Relaxed structures from a DFT study of an adlayer of acac on Ru(0001)

They can include metastable forms and reference structures, such as a clean host or a free molecule. Learned potentials proposed many of the starting structures, and made any amorphous part.

A slab (C35H49O14Ru100), relaxed in rev-vdW-DF2 with the first 50 atoms held:
198
Lattice="13.5531 0 0 -6.7765 11.7373 0 0 0 27.5" pbc="T T F"
Ru 0 1.565 6
Ru 2.711 1.565 6
Ru 5.421 1.565 6
Ru 8.132 1.565 6
Ru 10.842 1.565 6
Ru -1.355 3.912 6
Ru 1.355 3.912 6
Ru 4.066 3.912 6
Ru 6.777 3.912 6
Ru 9.487 3.912 6
Ru -2.711 6.26 6
Ru 0 6.26 6
Ru 2.711 6.26 6
Ru 5.421 6.26 6
Ru 8.132 6.26 6
Ru -4.066 8.607 6
Ru -1.355 8.607 6
Ru 1.355 8.607 6
Ru 4.066 8.607 6
Ru 6.776 8.607 6
Ru -5.421 10.955 6
Ru -2.711 10.955 6
Ru 0 10.955 6
Ru 2.711 10.955 6
Ru 5.421 10.955 6
Ru 1.355 0.782 8.138
Ru 4.066 0.782 8.138
Ru 6.777 0.782 8.138
Ru 9.487 0.782 8.138
Ru 12.198 0.782 8.138
Ru 0 3.13 8.138
Ru 2.711 3.13 8.138
Ru 5.421 3.13 8.138
Ru 8.132 3.13 8.138
Ru 10.843 3.13 8.138
Ru -1.355 5.477 8.138
Ru 1.355 5.477 8.138
Ru 4.066 5.477 8.138
Ru 6.777 5.477 8.138
Ru 9.487 5.477 8.138
Ru -2.711 7.825 8.138
Ru 0 7.825 8.138
Ru 2.711 7.825 8.138
Ru 5.421 7.825 8.138
Ru 8.132 7.825 8.138
Ru -4.066 10.172 8.138
Ru -1.355 10.172 8.138
Ru 1.355 10.172 8.138
Ru 4.066 10.172 8.138
Ru 6.777 10.172 8.138
Ru 10.852 1.564 10.244
Ru 9.511 3.908 10.236
Ru -0.002 1.571 10.3
Ru 2.702 1.57 10.29
Ru 5.418 1.57 10.262
Ru 8.12 1.559 10.26
Ru -1.357 3.905 10.269
Ru 1.37 3.908 10.274
Ru 4.069 3.899 10.294
Ru 6.752 3.91 10.255
Ru -2.712 6.261 10.283
Ru 0.002 6.279 10.282
Ru 2.703 6.265 10.277
Ru 5.411 6.276 10.257
Ru 8.13 6.257 10.253
Ru -4.055 8.603 10.273
Ru -1.35 8.597 10.317
Ru 1.341 8.613 10.298
Ru 4.076 8.598 10.283
Ru 6.768 8.623 10.286
Ru -2.712 10.947 10.269
Ru -5.43 10.955 10.301
Ru 0.005 10.952 10.296
Ru 2.71 10.951 10.26
Ru 5.437 10.962 10.278
Ru 4.06 0.776 12.322
Ru 6.792 0.8 12.307
Ru 9.461 0.811 12.307
Ru 0.01 3.169 12.329
Ru 8.115 3.174 12.26
Ru 9.449 5.407 12.297
Ru -1.352 5.463 12.303
Ru 1.339 5.469 12.307
Ru 6.731 5.462 12.261
Ru 2.724 7.812 12.344
Ru 8.127 7.826 12.311
Ru -4.076 10.145 12.332
Ru 1.406 10.231 12.347
Ru 4.055 10.199 12.288
Ru 1.362 0.803 12.374
Ru 12.182 0.822 12.37
Ru 2.757 3.136 12.381
Ru 5.477 3.099 12.396
Ru 10.831 3.128 12.433
Ru 4.015 5.472 12.357
Ru -2.753 7.767 12.366
Ru 0.005 7.788 12.416
Ru 5.473 7.818 12.383
Ru -1.332 10.174 12.383
Ru 6.729 10.195 12.386
H 8.178 6.714 13.796
O 8.763 4.216 14.01
O 0.117 4.636 14.01
H 4.643 5.62 14.018
H -0.544 10.095 14.011
O 3.097 10.467 14.089
H 9.026 1.734 14.335
C 10.052 2.196 14.259
C 9.977 3.66 14.343
C -2.747 10.87 14.31
C 3.924 0.59 14.424
H 6.602 5.128 14.447
O 2.908 7.781 14.426
O -3.88 10.176 14.36
O 6.329 10.27 14.417
O 1.542 0.879 14.523
O 12.043 0.97 14.533
O 5.975 2.662 14.548
O 3.03 3.248 14.494
C 3.549 5.53 14.514
O -3.028 7.56 14.454
O 5.821 7.612 14.511
O -0.005 7.639 14.601
C 8.174 7.623 14.556
C -1.498 10.188 14.734
H 4.79 1.042 14.918
H -1.711 9.168 15.049
C 2.649 0.861 15.102
C 11.051 1.508 15.079
H -2.676 5.476 15.064
C 3.2 6.776 15.143
C 3.333 4.281 15.18
C -4.088 7.709 15.155
C 6.897 7.693 15.192
C 0.181 4.623 15.321
H -0.339 2.554 15.412
C 10.655 4.461 15.416
C 3.279 10.319 15.363
C 6.548 3.273 15.523
C 6.634 4.767 15.493
H -0.989 10.804 15.494
C 5.841 10.423 15.572
H -1.968 4.004 15.749
H 1.329 9.598 15.704
H 1.3 2.901 15.822
C -0.032 7.125 15.757
H 1.489 11.336 15.936
C 0.282 3.276 15.952
H 7.555 5.128 15.961
H 5.768 5.202 16.009
C 4.5 10.249 16.021
C 0.108 5.755 16.107
C 1.99 10.37 16.119
H 9.977 4.535 16.291
H -5.736 10.473 16.376
H 0.126 0.232 16.534
C 2.746 0.832 16.607
C 10.876 1.493 16.572
C 3.146 7.012 16.631
C -3.826 7.9 16.627
C 6.828 10.877 16.62
C 7.056 2.682 16.698
C 3.5 4.047 16.662
C 6.704 7.771 16.689
H -0.532 9.033 16.738
O 6.017 0.537 16.811
H 9.919 1.009 16.821
H 4.031 3.096 16.785
H -2.751 7.803 16.798
H 2.912 8.065 16.807
H 3.725 1.199 16.934
H 5.667 8.048 16.897
H -4.053 11.506 16.898
H 10.794 2.521 16.951
H 0.025 3.296 17.021
C -0.19 8.025 16.982
H -4.138 8.905 16.951
H 11.695 0.975 17.079
H 1.923 1.344 17.117
H 2.389 6.384 17.117
H 4.114 6.789 17.099
H 4.405 10.254 17.11
H 2.535 3.966 17.186
H 4.09 4.822 17.154
H 0.1 5.558 17.182
H 6.918 6.798 17.156
H 9.197 7.16 17.243
H 7.364 8.503 17.158
H 2.109 10.229 17.201
C 6.784 1.413 17.278
H 7.623 3.37 17.332
H 0.775 8.109 17.504
H 6.531 10.616 17.645
H -0.888 7.567 17.698
C 7.417 1.135 18.641
H 7.776 0.097 18.669
H 8.239 1.82 18.89
H 6.64 1.226 19.418

A slab (C35H49O14Ru100), relaxed in rev-vdW-DF2 with the first 50 atoms held:
198
Lattice="13.5531 0 0 -6.7765 11.7373 0 0 0 27.5" pbc="T T F"
Ru 0 1.565 6
Ru 2.711 1.565 6
Ru 5.421 1.565 6
Ru 8.132 1.565 6
Ru 10.842 1.565 6
Ru -1.355 3.912 6
Ru 1.355 3.912 6
Ru 4.066 3.912 6
Ru 6.777 3.912 6
Ru 9.487 3.912 6
Ru -2.711 6.26 6
Ru 0 6.26 6
Ru 2.711 6.26 6
Ru 5.421 6.26 6
Ru 8.132 6.26 6
Ru -4.066 8.607 6
Ru -1.355 8.607 6
Ru 1.355 8.607 6
Ru 4.066 8.607 6
Ru 6.776 8.607 6
Ru -5.421 10.955 6
Ru -2.711 10.955 6
Ru 0 10.955 6
Ru 2.711 10.955 6
Ru 5.421 10.955 6
Ru 1.355 0.782 8.138
Ru 4.066 0.782 8.138
Ru 6.777 0.782 8.138
Ru 9.487 0.782 8.138
Ru 12.198 0.782 8.138
Ru 0 3.13 8.138
Ru 2.711 3.13 8.138
Ru 5.421 3.13 8.138
Ru 8.132 3.13 8.138
Ru 10.843 3.13 8.138
Ru -1.355 5.477 8.138
Ru 1.355 5.477 8.138
Ru 4.066 5.477 8.138
Ru 6.777 5.477 8.138
Ru 9.487 5.477 8.138
Ru -2.711 7.825 8.138
Ru 0 7.825 8.138
Ru 2.711 7.825 8.138
Ru 5.421 7.825 8.138
Ru 8.132 7.825 8.138
Ru -4.066 10.172 8.138
Ru -1.355 10.172 8.138
Ru 1.355 10.172 8.138
Ru 4.066 10.172 8.138
Ru 6.777 10.172 8.138
Ru -5.412 10.969 10.243
Ru -0.004 1.569 10.268
Ru 2.713 1.559 10.258
Ru 5.424 1.554 10.276
Ru 8.129 1.554 10.266
Ru 10.835 1.558 10.252
Ru -1.359 3.932 10.274
Ru 1.35 3.917 10.258
Ru 4.071 3.927 10.286
Ru 6.78 3.91 10.277
Ru 9.487 3.907 10.252
Ru 2.727 6.249 10.295
Ru -2.699 6.274 10.272
Ru 0.001 6.256 10.312
Ru 5.418 6.252 10.285
Ru 8.12 6.264 10.257
Ru -4.059 8.604 10.264
Ru -1.351 8.607 10.301
Ru 1.344 8.586 10.299
Ru 4.071 8.603 10.274
Ru 6.773 8.604 10.251
Ru -2.706 10.944 10.298
Ru 0.005 10.94 10.291
Ru 2.708 10.94 10.287
Ru 5.406 10.971 10.255
Ru 4.06 0.766 12.319
Ru 6.777 0.763 12.332
Ru 12.215 0.766 12.286
Ru 2.696 3.119 12.292
Ru 5.426 3.134 12.312
Ru 8.163 3.109 12.302
Ru 10.848 3.09 12.299
Ru -0.027 3.155 12.325
Ru 1.397 5.474 12.35
Ru 9.484 5.474 12.298
Ru -2.74 7.849 12.312
Ru 5.467 7.852 12.348
Ru 1.385 10.101 12.35
Ru -4.125 10.173 12.344
Ru 6.837 10.232 12.272
Ru 9.507 0.737 12.361
Ru 1.349 0.858 12.396
Ru -1.426 5.487 12.381
Ru 4.115 5.481 12.426
Ru 6.831 5.487 12.359
Ru -0.066 7.803 12.418
Ru 2.715 7.795 12.351
Ru 8.117 7.857 12.361
Ru -1.358 10.14 12.388
Ru 4.132 10.148 12.36
H 4.464 2.94 13.967
H 9.493 6.472 13.951
H 2.663 2.883 14.111
O 7.8 9.942 14.068
H 6.245 0.906 14.235
C 8.407 1.521 14.339
C 1.905 1.989 14.27
O 11.116 2.653 14.314
O 8.334 2.847 14.327
O 3.807 0.606 14.371
O -0.02 3.289 14.428
O 7.113 5.428 14.441
O 1.554 5.526 14.43
C 6.079 8.229 14.381
C 7.583 8.577 14.362
O 1.554 9.894 14.407
H 6.223 3.379 14.491
O -1.76 5.317 14.459
C 9.455 5.446 14.51
C 2.561 7.728 14.488
O 4.516 10.07 14.487
O -1.297 10.389 14.454
C 9.653 0.814 14.551
O -0.25 7.641 14.622
O 4.32 5.428 14.683
C 2.631 0.881 14.811
C 10.849 1.525 14.838
C 5.174 3.215 14.811
H 3.622 7.679 14.817
C 7.19 0.831 14.859
H 5.958 7.28 14.934
H 2.794 11.564 14.994
C 0.872 2.679 15.051
C -2.849 5.07 15.072
C 8.176 5.259 15.119
C 2.016 6.465 15.108
C 2.015 8.972 15.109
C 5.3 9.28 15.075
H 0.59 11.521 15.083
H 12.657 0.538 15.413
C 4.671 4.463 15.448
H -4.083 8.252 15.396
H 5.148 2.348 15.473
C 8.39 8.251 15.604
C -1.601 10.083 15.639
C -0.961 7.708 15.681
H 6.89 1.379 15.767
C 11.783 1.008 15.895
H -4.24 10.791 15.891
H 1.046 0.017 15.995
C 2.14 0.069 15.973
H 8.1 7.302 16.056
C -1.758 8.773 16.112
H 4.9 0.4 16.331
H 10.082 3.488 16.383
C 10.806 4.312 16.377
H -0.375 5.729 16.371
H 8.202 9.025 16.369
H 11.295 0.262 16.528
H 12.134 1.845 16.507
C 0.986 2.858 16.539
H -1.734 3.917 16.467
C 5.517 9.47 16.549
C 7.942 4.981 16.579
C 2.174 6.273 16.571
C 2.029 9.279 16.59
H 6.433 10.072 16.684
H 2.182 10.361 16.721
C -1.612 11.153 16.723
H 2.031 3.083 16.809
H 7.915 3.895 16.758
H 6.965 5.392 16.842
H 3.208 6.535 16.828
C -0.827 6.644 16.756
H 2.498 0.515 16.918
H 0.339 3.682 16.861
C 4.69 4.4 16.867
H 1.953 5.245 16.864
H 1.038 9.043 17.014
H 4.685 10.012 17.012
H 0.698 1.95 17.088
H 1.538 6.951 17.138
H 5.661 8.506 17.052
H -2.175 8.668 17.116
H 2.794 8.723 17.141
H 4.848 3.386 17.244
H 8.706 5.426 17.225
H -1.823 6.441 17.158
H -0.604 11.207 17.168
H 10.587 4.939 17.251
H -2.302 10.871 17.529
O 4.95 6.645 17.624
H -0.248 7.032 17.606
C 4.882 5.41 17.847
C 5.103 4.945 19.28
H 4.931 3.87 19.424
H 6.135 5.185 19.581
H 4.438 5.515 19.945

A slab (C40H56O16Ru100), relaxed in rev-vdW-DF2 with the first 50 atoms held:
212
Lattice="13.5531 0 0 -6.7765 11.7373 0 0 0 27.5" pbc="T T F"
Ru 0 1.565 6
Ru 2.711 1.565 6
Ru 5.421 1.565 6
Ru 8.132 1.565 6
Ru 10.842 1.565 6
Ru -1.355 3.912 6
Ru 1.355 3.912 6
Ru 4.066 3.912 6
Ru 6.777 3.912 6
Ru 9.487 3.912 6
Ru -2.711 6.26 6
Ru 0 6.26 6
Ru 2.711 6.26 6
Ru 5.421 6.26 6
Ru 8.132 6.26 6
Ru -4.066 8.607 6
Ru -1.355 8.607 6
Ru 1.355 8.607 6
Ru 4.066 8.607 6
Ru 6.776 8.607 6
Ru -5.421 10.955 6
Ru -2.711 10.955 6
Ru 0 10.955 6
Ru 2.711 10.955 6
Ru 5.421 10.955 6
Ru 1.355 0.782 8.138
Ru 4.066 0.782 8.138
Ru 6.777 0.782 8.138
Ru 9.487 0.782 8.138
Ru 12.198 0.782 8.138
Ru 0 3.13 8.138
Ru 2.711 3.13 8.138
Ru 5.421 3.13 8.138
Ru 8.132 3.13 8.138
Ru 10.843 3.13 8.138
Ru -1.355 5.477 8.138
Ru 1.355 5.477 8.138
Ru 4.066 5.477 8.138
Ru 6.777 5.477 8.138
Ru 9.487 5.477 8.138
Ru -2.711 7.825 8.138
Ru 0 7.825 8.138
Ru 2.711 7.825 8.138
Ru 5.421 7.825 8.138
Ru 8.132 7.825 8.138
Ru -4.066 10.172 8.138
Ru -1.355 10.172 8.138
Ru 1.355 10.172 8.138
Ru 4.066 10.172 8.138
Ru 6.777 10.172 8.138
Ru 5.425 1.588 10.249
Ru -1.339 3.921 10.242
Ru -0.024 10.947 10.235
Ru -2.727 10.957 10.223
Ru 10.852 1.547 10.271
Ru -0.002 1.567 10.299
Ru 2.691 1.586 10.272
Ru 8.137 1.566 10.257
Ru 1.379 3.916 10.269
Ru 4.079 3.904 10.3
Ru 6.768 3.91 10.29
Ru 9.484 3.906 10.273
Ru -2.717 6.248 10.287
Ru 8.14 6.241 10.277
Ru -0.001 6.27 10.258
Ru 2.718 6.272 10.277
Ru 5.431 6.275 10.275
Ru -4.059 8.591 10.256
Ru -1.356 8.607 10.289
Ru 1.352 8.6 10.285
Ru 4.077 8.608 10.311
Ru 6.772 8.621 10.297
Ru 2.726 10.941 10.259
Ru 5.421 10.949 10.313
Ru -5.448 10.96 10.285
Ru 4.048 0.792 12.257
Ru 6.739 0.766 12.29
Ru 9.472 0.781 12.315
Ru 8.131 3.104 12.335
Ru 10.907 3.128 12.289
Ru 0.032 3.178 12.305
Ru -1.332 5.473 12.285
Ru 1.349 5.493 12.294
Ru 4.035 5.488 12.347
Ru 6.773 5.453 12.304
Ru 8.15 7.818 12.314
Ru -4.075 10.149 12.286
Ru 1.338 10.179 12.309
Ru 1.384 0.812 12.361
Ru 12.195 0.808 12.368
Ru 5.447 3.121 12.426
Ru 2.746 3.159 12.386
Ru 9.528 5.368 12.38
Ru -2.74 7.79 12.351
Ru 0.001 7.756 12.399
Ru 2.726 7.815 12.353
Ru 5.499 7.82 12.406
Ru -1.501 10.237 12.352
Ru 4.091 10.172 12.414
Ru 6.774 10.192 12.406
H -0.11 9.424 13.074
H 8.237 6.68 13.78
H 10.323 2.55 13.857
O 0.084 4.732 13.993
H 4.667 5.483 14.048
O -3.83 10.137 14.241
C 4.021 0.511 14.319
O 6.813 0.567 14.295
H 6.824 4.996 14.346
C 1.204 11.678 14.317
C 9.151 0.808 14.423
O 12.187 0.997 14.449
O 8.165 2.972 14.436
O -2.934 7.603 14.414
O 2.915 7.807 14.427
C 1.246 10.264 14.429
O 6.921 10.345 14.449
C -2.62 10.745 14.386
O 1.649 0.905 14.482
O 2.814 3.349 14.513
O 9.853 5.045 14.488
C 3.568 5.564 14.485
C 8.262 7.613 14.53
O 4.039 10.176 14.52
O 5.496 2.898 14.641
C 11.047 3.027 14.632
O -0.007 7.705 14.562
O 5.906 7.663 14.554
H 2.17 9.79 14.711
H 4.889 0.982 14.786
H 0.345 9.812 14.812
H 9.994 0.327 14.905
C 2.791 0.909 15.003
C 8.682 2.038 15.086
C 3.322 6.838 15.124
C -3.989 7.679 15.123
C 11.722 1.898 15.215
C 10.522 4.223 15.196
C 3.144 4.387 15.174
C 7.008 7.669 15.207
H 0.452 2.625 15.343
C 0.206 4.764 15.297
C 6.599 4.865 15.426
H -1.577 9.174 15.374
C 5.981 3.522 15.645
C -1.844 10.216 15.555
H 5.899 5.642 15.739
C 0.091 7.255 15.736
C 6.716 10.388 15.694
C 4.241 10.201 15.778
H -0.98 10.847 15.765
C 0.282 3.471 16.016
H 7.55 4.974 15.958
C 0.2 5.897 16.088
H -4.742 10.464 16.139
C 5.496 10.223 16.361
C 2.991 1.203 16.453
H 3.811 1.921 16.514
H -2.478 10.259 16.462
C 8.633 2.032 16.574
H -0.649 3.374 16.569
C 10.642 4.651 16.637
C 3.543 7.144 16.58
C -3.717 7.788 16.603
H 3.981 8.141 16.625
H 2.365 9.47 16.644
C -5.693 10.705 16.616
C 11.841 1.519 16.679
C 3.073 4.365 16.683
H -2.209 5.494 16.697
C 6.899 7.617 16.719
H 0.348 9.228 16.67
H 2.503 11.211 16.664
H 1.043 0.042 16.811
H 7.797 1.358 16.844
H 1.051 3.487 16.786
H -2.645 7.648 16.758
C 3.078 10.284 16.777
H 11.218 0.638 16.852
H -0.683 1.203 16.884
H 2.09 1.582 16.947
C 0.083 8.203 16.933
H 3.362 0.311 16.977
H 9.539 1.605 17.005
H 8.433 3.02 16.995
C 5.904 3.182 17.019
H 9.658 5.008 16.966
H 5.86 7.729 17.021
H -3.992 8.777 16.986
H 2.829 3.379 17.059
H 4.047 4.617 17.106
H 2.339 5.086 17.056
H 4.225 6.445 17.064
H 7.281 6.659 17.097
H 2.602 7.157 17.147
H 0.271 5.697 17.16
H 9.291 7.04 17.185
H 7.483 8.398 17.203
O 5.861 0.812 17.314
H 10.969 3.873 17.327
H 11.551 2.286 17.398
H -0.918 8.236 17.389
H 5.54 10.257 17.45
H -5.799 10.215 17.593
H 6.114 4.048 17.658
H 0.764 7.837 17.715
C 5.746 1.977 17.759
H 3.468 10.24 17.804
C 5.477 2.131 19.255
H 4.476 1.72 19.469
H 5.51 3.171 19.608
H 6.197 1.523 19.823

A slab (C40H56O16Ru100), relaxed in rev-vdW-DF2 with the first 50 atoms held:
212
Lattice="13.5531 0 0 -6.7765 11.7373 0 0 0 27.5" pbc="T T F"
Ru 0 1.565 6
Ru 2.711 1.565 6
Ru 5.421 1.565 6
Ru 8.132 1.565 6
Ru 10.842 1.565 6
Ru -1.355 3.912 6
Ru 1.355 3.912 6
Ru 4.066 3.912 6
Ru 6.777 3.912 6
Ru 9.487 3.912 6
Ru -2.711 6.26 6
Ru 0 6.26 6
Ru 2.711 6.26 6
Ru 5.421 6.26 6
Ru 8.132 6.26 6
Ru -4.066 8.607 6
Ru -1.355 8.607 6
Ru 1.355 8.607 6
Ru 4.066 8.607 6
Ru 6.776 8.607 6
Ru -5.421 10.955 6
Ru -2.711 10.955 6
Ru 0 10.955 6
Ru 2.711 10.955 6
Ru 5.421 10.955 6
Ru 1.355 0.782 8.138
Ru 4.066 0.782 8.138
Ru 6.777 0.782 8.138
Ru 9.487 0.782 8.138
Ru 12.198 0.782 8.138
Ru 0 3.13 8.138
Ru 2.711 3.13 8.138
Ru 5.421 3.13 8.138
Ru 8.132 3.13 8.138
Ru 10.843 3.13 8.138
Ru -1.355 5.477 8.138
Ru 1.355 5.477 8.138
Ru 4.066 5.477 8.138
Ru 6.777 5.477 8.138
Ru 9.487 5.477 8.138
Ru -2.711 7.825 8.138
Ru 0 7.825 8.138
Ru 2.711 7.825 8.138
Ru 5.421 7.825 8.138
Ru 8.132 7.825 8.138
Ru -4.066 10.172 8.138
Ru -1.355 10.172 8.138
Ru 1.355 10.172 8.138
Ru 4.066 10.172 8.138
Ru 6.777 10.172 8.138
Ru 4.058 3.909 10.243
Ru 1.354 8.602 10.237
Ru 5.438 1.545 10.306
Ru 8.138 1.546 10.321
Ru 0.001 1.555 10.271
Ru 2.717 1.566 10.295
Ru 10.828 1.568 10.3
Ru -1.368 3.91 10.263
Ru 1.361 3.909 10.28
Ru 6.783 3.901 10.274
Ru 9.493 3.909 10.291
Ru -2.719 6.266 10.279
Ru -0.004 6.253 10.27
Ru 2.72 6.259 10.276
Ru 5.418 6.258 10.257
Ru 8.142 6.259 10.268
Ru -4.061 8.592 10.286
Ru -1.368 8.606 10.271
Ru 4.064 8.606 10.269
Ru 6.786 8.617 10.275
Ru -5.421 10.949 10.288
Ru 5.433 10.947 10.287
Ru -2.705 10.973 10.28
Ru 0.002 10.972 10.287
Ru 2.706 10.976 10.299
Ru 1.364 0.795 12.326
Ru 12.183 0.782 12.335
Ru -0.027 3.137 12.311
Ru 8.135 3.131 12.339
Ru 2.725 3.154 12.321
Ru 5.377 3.151 12.292
Ru 4.06 5.438 12.309
Ru -1.35 5.489 12.314
Ru 1.366 5.479 12.341
Ru 6.751 5.459 12.283
Ru 0.018 7.845 12.283
Ru 2.682 7.821 12.288
Ru 5.401 7.842 12.308
Ru 1.332 10.124 12.301
Ru -4.039 10.156 12.318
Ru -1.342 10.189 12.295
Ru 4.054 10.171 12.322
Ru 4.089 0.804 12.376
Ru 6.795 0.768 12.444
Ru 9.5 0.759 12.438
Ru 10.907 3.145 12.383
Ru 9.489 5.485 12.36
Ru -2.661 7.839 12.382
Ru 8.15 7.797 12.36
Ru 6.816 10.195 12.382
O 1.319 8.413 13.921
H 5.245 8.663 13.946
H 7.054 3.45 14.013
H 0.576 1.069 14.101
H -0.163 3.308 14.123
O 4.06 4.05 14.073
H -4.333 9.409 14.052
H 2.998 9.909 14.061
C -1.344 3.182 14.313
O 6.518 5.586 14.297
C 6.621 6.909 14.277
H 2.185 0.251 14.396
O 12.127 0.855 14.421
H 8.746 2.645 14.356
O 1.423 5.402 14.427
O -1.385 5.512 14.368
H -2.876 10.602 14.356
O 4.103 1.094 14.46
O 9.348 5.531 14.473
C 7.961 7.473 14.485
O -2.278 7.916 14.483
O 6.846 10.23 14.509
H 4.704 10.503 14.523
O 9.538 0.701 14.584
O 6.784 0.804 14.559
C 5.422 7.708 14.597
H 4.512 7.118 14.693
C 7.76 2.979 14.766
C -3.585 9.861 14.783
C 1.228 0.551 14.856
C 3.682 10.267 14.882
C -1.664 4.44 14.974
C 12.143 1.93 15.073
C 8.723 6.386 15.132
H 7.895 8.38 15.097
C 1.11 8.366 15.235
C -2.808 8.726 15.342
H 0.831 10.505 15.261
C 7.082 1.785 15.356
C 4.051 3.99 15.396
C -6.255 11.073 15.375
C 3.111 11.53 15.44
H 7.979 3.777 15.476
H 5.629 8.312 15.518
H -4.186 10.354 15.542
H 1.454 1.317 15.609
C 1.329 5.875 15.599
H 3.765 9.446 15.604
C 3.988 1.473 15.665
C 0.581 9.605 15.836
H 3.68 6.072 15.903
H -0.52 9.538 15.858
C 1.295 7.236 15.995
C 3.91 2.816 16.101
H 5.348 5.502 16.125
C 4.292 5.219 16.217
C -2.315 4.557 16.305
H 1.241 3.858 16.35
H 10.37 3.885 16.369
C 12.3 1.848 16.547
H -2.576 5.601 16.453
C 8.549 6.253 16.618
H -2.118 11.386 16.585
C 3.916 0.436 16.749
C 6.818 1.911 16.721
C 1.159 4.885 16.725
C -2.694 8.735 16.734
H 12.411 0.804 16.845
C -6.282 10.889 16.764
C 3.073 11.586 16.832
H -3.859 11.717 16.769
H -0.373 2.435 16.858
H 7.553 6.62 16.906
H 0.895 9.732 16.877
H 8.707 5.225 16.965
H 11.427 2.265 17.058
H 7.004 2.927 17.078
H -1.634 4.277 17.118
H 9.276 6.914 17.119
H 1.136 7.383 17.063
O 6.183 8.785 17.134
H 3.886 2.933 17.184
H 0.184 5.072 17.195
H -3.272 9.53 17.208
H 4.088 5.016 17.274
H 3.325 10.634 17.307
H -5.851 11.711 17.337
O -1.157 7.024 17.376
O 9.474 2.12 17.474
H 1.91 5.05 17.51
C 6.762 9.813 17.556
H 4.084 0.876 17.738
C -1.853 8.013 17.656
C 9.626 0.914 17.761
C 6.587 1.007 17.811
O -0.185 11.502 17.766
H -1.224 9.532 19.035
H 5.529 2.405 19.108
C -1.808 8.595 19.061
C 6.971 9.922 19.059
C 9.674 0.5 19.227
C 6.378 1.702 19.156
H 7.267 2.296 19.418
H -2.814 8.849 19.43
H 7.766 9.219 19.357
H -6.295 10.93 19.388
H 2.101 11.51 19.448
H 10.636 0.012 19.454
H 6.053 9.608 19.575
H -1.328 7.883 19.743
H 6.192 0.954 19.936
H 9.558 1.382 19.868
